Relaxed structures from a DFT study of C on N's site next to C on Si's site in Si3N4 (P63/m)

They can include metastable forms, forms that only their symmetry keeps from distorting, and reference structures, such as a clean host or a free molecule. Many lattices were held, and may come from another functional. Learned potentials proposed many of the starting structures, and made any amorphous part.

A supercell with the defect (2 C, 47 N and 35 Si atoms, net moment 1 μB), relaxed in r2SCAN:
84
Lattice="3.8027 -6.5865 -5.8122 3.8027 6.5865 -5.8122 7.6055 0 5.8122" pbc="T T T"
N 9.985 -0.219 -9.453
N 6.204 -1.978 -9.431
N 6.576 2.204 -9.381
Si 5.392 -1.506 -7.975
Si 10.011 -1.152 -7.997
N 5.256 0.232 -7.957
Si 7.414 2.692 -7.908
Si 7.812 -2.691 -6.539
N 6.227 -1.984 -6.533
N 9.98 -0.205 -6.538
Si 5.246 1.179 -6.491
Si 9.761 1.527 -6.522
N 6.692 2.185 -6.372
N 5.162 -4.624 -5.077
Si 3.579 -3.912 -5.054
N 3.802 -2.198 -5.063
N 8.622 -2.193 -5.088
N 11.401 -2.193 -5.106
Si 5.396 -1.532 -5.081
Si 12.993 -1.516 -5.082
Si 10.013 -1.159 -5.09
N 5.211 0.187 -5.086
N 12.827 0.212 -5.068
N 8.844 1.982 -5.087
C 7.431 2.621 -5.084
C 7.58 4.164 -5.084
N 4.732 4.442 -5.083
Si 6.171 5.38 -5.082
N 6.694 2.178 -3.798
Si 5.244 1.18 -3.683
Si 9.766 1.529 -3.654
N 11.379 2.185 -3.652
Si 6.007 -5.08 -3.632
N 7.603 -4.409 -3.636
Si 7.818 -2.693 -3.634
N 6.235 -1.983 -3.633
N 2.392 -0.211 -3.625
N 9.98 -0.202 -3.641
Si 12.784 1.165 -3.609
N 3.827 2.19 -3.635
Si 3.986 3.912 -3.628
Si 7.416 2.679 -2.26
N 5.174 -4.618 -2.181
Si 11.194 -3.912 -2.181
N 8.635 -2.201 -2.185
N 11.405 -2.187 -2.178
Si 5.424 -1.496 -2.183
Si 2.418 -1.154 -2.167
Si 10.019 -1.154 -2.185
N 5.268 0.235 -2.217
N 8.991 1.978 -2.18
N 4.814 4.401 -2.181
N 7.603 4.402 -2.246
Si 9.2 5.077 -2.19
N 3.823 -2.172 -2.112
N 6.596 2.186 -0.781
Si 8.971 -5.43 -0.716
N 7.572 -4.403 -0.703
N 10.377 -4.404 -0.715
Si 7.829 -2.69 -0.727
N 6.267 -1.955 -0.742
N 2.384 -0.219 -0.711
N 9.992 -0.209 -0.728
Si 5.196 1.152 -0.744
Si 2.202 1.507 -0.716
Si 9.837 1.518 -0.732
N 3.799 2.179 -0.726
N 11.437 2.191 -0.73
Si 11.597 3.911 -0.728
N 10.01 4.609 -0.734
N 8.637 -2.193 0.728
Si 5.423 -1.562 0.72
Si 10.027 -1.156 0.729
N 5.212 0.179 0.709
N 8.996 1.973 0.721
Si 7.402 2.672 0.696
Si 7.828 -2.688 2.183
N 6.262 -1.956 2.189
Si 5.188 1.142 2.165
Si 9.83 1.517 2.183
N 6.592 2.169 2.159
N 8.635 -2.195 3.641
N 5.211 0.212 3.635
N 8.979 1.964 3.635

A supercell with the defect (2 C, 47 N and 35 Si atoms, net moment 1 μB), relaxed in HSE06:
84
Lattice="3.8027 -6.5865 -5.8122 3.8027 6.5865 -5.8122 7.6055 0 5.8122" pbc="T T T"
N 9.985 -0.219 -9.454
N 6.204 -1.977 -9.432
N 6.575 2.204 -9.381
Si 5.392 -1.506 -7.976
Si 10.012 -1.152 -7.998
N 5.255 0.233 -7.956
Si 7.413 2.693 -7.906
Si 7.813 -2.691 -6.538
N 6.228 -1.984 -6.534
N 9.98 -0.204 -6.539
Si 5.249 1.179 -6.489
Si 9.759 1.528 -6.521
N 6.697 2.184 -6.366
N 5.162 -4.622 -5.076
Si 3.577 -3.912 -5.054
N 3.801 -2.198 -5.063
N 8.622 -2.193 -5.087
N 11.401 -2.193 -5.107
Si 5.396 -1.534 -5.082
Si 12.993 -1.517 -5.083
Si 10.014 -1.159 -5.091
N 5.212 0.186 -5.085
N 12.825 0.212 -5.067
N 8.837 1.984 -5.087
C 7.432 2.612 -5.085
C 7.578 4.158 -5.085
N 4.732 4.443 -5.083
Si 6.172 5.38 -5.083
N 6.699 2.177 -3.805
Si 5.246 1.181 -3.683
Si 9.764 1.531 -3.654
N 11.377 2.186 -3.653
Si 6.007 -5.079 -3.632
N 7.603 -4.409 -3.635
Si 7.819 -2.694 -3.633
N 6.235 -1.983 -3.634
N 2.393 -0.21 -3.626
N 9.98 -0.201 -3.643
Si 12.782 1.165 -3.609
N 3.829 2.191 -3.634
Si 3.986 3.912 -3.628
Si 7.415 2.68 -2.263
N 5.174 -4.617 -2.18
Si 11.193 -3.911 -2.182
N 8.635 -2.2 -2.183
N 11.405 -2.186 -2.179
Si 5.424 -1.497 -2.183
Si 2.419 -1.153 -2.167
Si 10.019 -1.153 -2.186
N 5.27 0.235 -2.217
N 8.99 1.979 -2.179
N 4.815 4.401 -2.18
N 7.602 4.401 -2.249
Si 9.199 5.075 -2.192
N 3.823 -2.171 -2.11
N 6.595 2.186 -0.783
Si 8.969 -5.43 -0.716
N 7.57 -4.403 -0.7
N 10.376 -4.403 -0.715
Si 7.829 -2.691 -0.726
N 6.266 -1.958 -0.743
N 2.384 -0.219 -0.712
N 9.993 -0.208 -0.729
Si 5.195 1.151 -0.743
Si 2.202 1.509 -0.716
Si 9.839 1.519 -0.732
N 3.8 2.178 -0.724
N 11.44 2.191 -0.73
Si 11.597 3.911 -0.728
N 10.01 4.608 -0.736
N 8.637 -2.192 0.729
Si 5.422 -1.565 0.719
Si 10.029 -1.155 0.729
N 5.212 0.177 0.71
N 8.997 1.974 0.721
Si 7.402 2.673 0.694
Si 7.828 -2.688 2.183
N 6.261 -1.958 2.188
Si 5.187 1.141 2.166
Si 9.831 1.519 2.183
N 6.592 2.17 2.158
N 8.636 -2.195 3.642
N 5.21 0.212 3.636
N 8.979 1.965 3.636

A supercell with the defect (2 C, 47 N and 35 Si atoms, net moment 1 μB), relaxed in PBEsol:
84
Lattice="3.8027 -6.5865 -5.8122 3.8027 6.5865 -5.8122 7.6055 0 5.8122" pbc="T T T"
N 9.991 -0.206 -9.455
N 6.211 -1.992 -9.43
N 6.559 2.206 -9.376
Si 5.398 -1.52 -7.975
Si 10.02 -1.138 -7.998
N 5.257 0.221 -7.955
Si 7.395 2.695 -7.902
Si 7.828 -2.694 -6.539
N 6.236 -1.996 -6.533
N 9.985 -0.19 -6.538
Si 5.244 1.17 -6.49
Si 9.753 1.543 -6.52
N 6.686 2.186 -6.359
N 5.15 -4.612 -5.076
Si 3.559 -3.909 -5.052
N 3.801 -2.197 -5.058
N 8.636 -2.192 -5.088
N 11.401 -2.193 -5.11
Si 5.401 -1.548 -5.08
Si 13.001 -1.532 -5.082
Si 10.023 -1.147 -5.09
N 5.206 0.173 -5.087
N 12.825 0.199 -5.066
N 8.826 1.993 -5.088
C 7.421 2.619 -5.084
C 7.576 4.152 -5.084
N 4.742 4.452 -5.083
Si 6.192 5.386 -5.081
N 6.689 2.177 -3.812
Si 5.24 1.172 -3.684
Si 9.758 1.545 -3.658
N 11.377 2.185 -3.656
Si 6 -5.065 -3.632
N 7.602 -4.41 -3.635
Si 7.834 -2.697 -3.634
N 6.244 -1.995 -3.633
N 2.395 -0.196 -3.624
N 9.985 -0.188 -3.642
Si 12.773 1.153 -3.608
N 3.83 2.191 -3.634
Si 4.002 3.912 -3.628
Si 7.397 2.679 -2.266
N 7.601 4.401 -2.253
N 5.162 -4.608 -2.181
Si 11.177 -3.909 -2.182
N 8.649 -2.2 -2.185
N 11.404 -2.186 -2.178
Si 5.432 -1.509 -2.182
Si 2.426 -1.138 -2.165
Si 10.027 -1.14 -2.185
N 5.269 0.224 -2.219
N 8.981 1.99 -2.181
N 4.829 4.403 -2.181
Si 9.206 5.061 -2.193
N 3.823 -2.169 -2.104
N 6.581 2.183 -0.784
Si 8.96 -5.443 -0.716
N 7.569 -4.403 -0.701
N 10.361 -4.404 -0.715
Si 7.845 -2.693 -0.726
N 6.276 -1.967 -0.742
N 2.39 -0.205 -0.709
N 9.995 -0.195 -0.729
Si 5.185 1.138 -0.743
Si 2.194 1.523 -0.715
Si 9.834 1.535 -0.734
N 3.799 2.178 -0.725
N 11.442 2.191 -0.733
Si 11.613 3.911 -0.727
N 10.017 4.595 -0.735
N 8.652 -2.191 0.728
Si 5.417 -1.585 0.719
Si 10.037 -1.141 0.73
N 5.203 0.161 0.707
N 8.989 1.986 0.72
Si 7.387 2.673 0.693
Si 7.844 -2.69 2.182
N 6.271 -1.967 2.187
Si 5.177 1.127 2.163
Si 9.826 1.534 2.183
N 6.579 2.165 2.157
N 8.651 -2.193 3.641
N 5.206 0.199 3.635
N 8.969 1.975 3.636

A supercell with the defect (2 C, 47 N and 35 Si atoms, net moment 1 μB), relaxed in RPBE:
84
Lattice="3.8027 -6.5865 -5.8122 3.8027 6.5865 -5.8122 7.6055 0 5.8122" pbc="T T T"
N 9.988 -0.208 -9.454
N 6.211 -1.988 -9.43
N 6.563 2.204 -9.378
Si 5.398 -1.517 -7.975
Si 10.018 -1.14 -7.998
N 5.262 0.222 -7.956
Si 7.397 2.694 -7.905
Si 7.825 -2.692 -6.539
N 6.236 -1.992 -6.533
N 9.981 -0.193 -6.538
Si 5.245 1.171 -6.491
Si 9.754 1.539 -6.521
N 6.686 2.183 -6.365
N 5.15 -4.618 -5.077
Si 3.562 -3.911 -5.053
N 3.801 -2.197 -5.06
N 8.632 -2.189 -5.088
N 11.401 -2.193 -5.109
Si 5.402 -1.545 -5.081
Si 13 -1.529 -5.082
Si 10.02 -1.148 -5.09
N 5.209 0.175 -5.087
N 12.83 0.201 -5.067
N 8.832 1.988 -5.088
C 7.423 2.62 -5.085
C 7.577 4.158 -5.084
N 4.739 4.455 -5.083
Si 6.188 5.386 -5.082
N 6.689 2.174 -3.806
Si 5.241 1.172 -3.683
Si 9.759 1.541 -3.656
N 11.378 2.184 -3.654
Si 6 -5.068 -3.633
N 7.602 -4.41 -3.635
Si 7.831 -2.696 -3.634
N 6.244 -1.991 -3.633
N 2.391 -0.199 -3.625
N 9.98 -0.191 -3.641
Si 12.777 1.155 -3.609
N 3.83 2.191 -3.634
Si 4 3.913 -3.628
Si 7.399 2.677 -2.263
N 7.602 4.401 -2.251
N 5.163 -4.613 -2.181
Si 11.179 -3.91 -2.182
N 8.645 -2.197 -2.184
N 11.405 -2.186 -2.178
Si 5.432 -1.506 -2.182
Si 2.424 -1.14 -2.166
Si 10.025 -1.142 -2.185
N 5.273 0.226 -2.219
N 8.981 1.985 -2.18
N 4.825 4.406 -2.181
Si 9.206 5.064 -2.192
N 3.824 -2.169 -2.106
N 6.585 2.181 -0.783
Si 8.963 -5.441 -0.716
N 7.57 -4.404 -0.701
N 10.365 -4.407 -0.715
Si 7.842 -2.692 -0.726
N 6.276 -1.961 -0.741
N 2.387 -0.207 -0.71
N 9.99 -0.197 -0.729
Si 5.188 1.14 -0.743
Si 2.194 1.519 -0.715
Si 9.833 1.532 -0.733
N 3.798 2.178 -0.725
N 11.441 2.191 -0.732
Si 11.611 3.912 -0.727
N 10.017 4.6 -0.735
N 8.648 -2.188 0.728
Si 5.419 -1.58 0.719
Si 10.034 -1.143 0.73
N 5.206 0.164 0.708
N 8.988 1.981 0.721
Si 7.389 2.672 0.694
Si 7.841 -2.689 2.182
N 6.271 -1.961 2.187
Si 5.179 1.128 2.164
Si 9.825 1.531 2.183
N 6.582 2.162 2.158
N 8.647 -2.191 3.641
N 5.211 0.201 3.635
N 8.968 1.97 3.636
